Relaxed surfaces of Na3SiGa3Se8 (P-1)

Miller indices refer to the conventional cell with roughly a = 7.5 Å, b = 7.5 Å, c = 14.2 Å, alpha = 82.4°, beta = 97.6°, gamma = 90.0°. A slab's termination, or an adsorbate's site, needn't be the most stable one. Unless it was free, the lattice is the bulk crystal's, which may come from another functional.

A (001) slab (6 Ga, 6 Na, 16 Se and 2 Si atoms), relaxed in r2SCAN+rVV10:
30
Lattice="7.4017 0 0 0.007 7.5596 0 0 0 27.3012" pbc="T T F"
Se 0.898 1.914 7.39
Se 4.622 1.912 7.411
Si 6.461 1.908 8.728
Na 1.085 5.681 8.682
Ga 2.753 1.902 8.958
Se 6.368 0.001 9.993
Se 6.374 3.823 9.987
Se 2.824 3.851 10.387
Se 2.826 7.506 10.372
Ga 0.792 0.083 11.597
Ga 0.788 3.724 11.597
Na 4.762 1.927 11.915
Na 4.75 5.661 11.884
Se 0.348 5.682 12.935
Se 0.455 1.905 13.102
Se 4.305 0.007 14.199
Se 4.419 3.79 14.366
Na 0.017 3.811 15.418
Na 7.406 7.545 15.386
Ga 3.968 1.83 15.704
Ga 3.979 5.748 15.704
Se 1.941 1.966 16.929
Se 1.943 5.621 16.914
Se 5.794 1.912 17.308
Se 5.795 5.649 17.315
Ga 2.007 0.011 18.343
Si 5.7 0.004 18.573
Na 3.682 3.791 18.619
Se 0.138 0 19.89
Se 3.869 7.558 19.911

A (100) slab (12 Ga, 12 Na, 32 Se and 4 Si atoms), relaxed in r2SCAN+rVV10 with the first 24 atoms held:
60
Lattice="7.5596 0 0 1.91 13.931 0 0 0 28.9245" pbc="T T F"
Se 3.814 12.952 11.779
Na 5.709 0.17 12.198
Se 5.688 4.548 12.337
Ga 3.73 3.15 12.502
Ga 7.654 3.158 12.511
Se 1.917 4.697 12.509
Na 3.822 7.034 12.49
Na 7.55 7.004 12.482
Se 7.576 11.383 13.453
Ga 1.906 0.196 13.902
Se 3.866 1.547 14.247
Se 7.509 1.545 14.246
Se 1.981 8.173 14.678
Se 5.624 8.17 14.677
Ga 7.584 9.522 15.022
Se 3.824 12.265 15.472
Na 1.94 2.713 16.442
Na 5.668 2.684 16.434
Se 7.573 5.021 16.415
Ga 1.837 6.56 16.413
Ga 5.76 6.568 16.422
Se 3.802 5.17 16.587
Na 3.782 9.548 16.726
Se 7.586 10.696 17.145
Se 2.018 9.575 7.319
Se 5.567 9.581 7.33
Ga 7.575 10.457 8.077
Se 3.813 13.687 8.155
Se 7.573 6.396 8.935
Ga 1.852 7.94 9.055
Ga 5.74 7.945 9.065
Se 3.798 6.53 9.26
Na 3.779 11.094 9.341
Na 5.686 4.102 9.415
Na 1.904 4.147 9.601
Se 7.59 12.031 9.863
Si 1.906 0.617 10.13
Se 3.796 1.977 10.362
Se 7.583 1.984 10.369
Se 1.905 9.08 11.214
Se 5.68 9.101 11.214
Si 7.58 10.368 11.425
Si 3.82 13.28 17.499
Se 3.81 0.617 17.711
Se 7.585 0.638 17.71
Se 1.908 7.733 18.556
Se 5.694 7.74 18.563
Si 7.585 9.1 18.794
Se 3.811 11.617 19.062
Na 7.586 5.57 19.323
Na 3.805 5.616 19.51
Na 7.621 12.554 19.584
Se 5.693 3.188 19.664
Ga 3.75 1.772 19.86
Ga 7.638 1.777 19.87
Se 1.917 3.321 19.99
Se 7.588 9.961 20.769
Ga 3.825 13.191 20.847
Se 3.923 0.136 21.595
Se 7.472 0.142 21.606
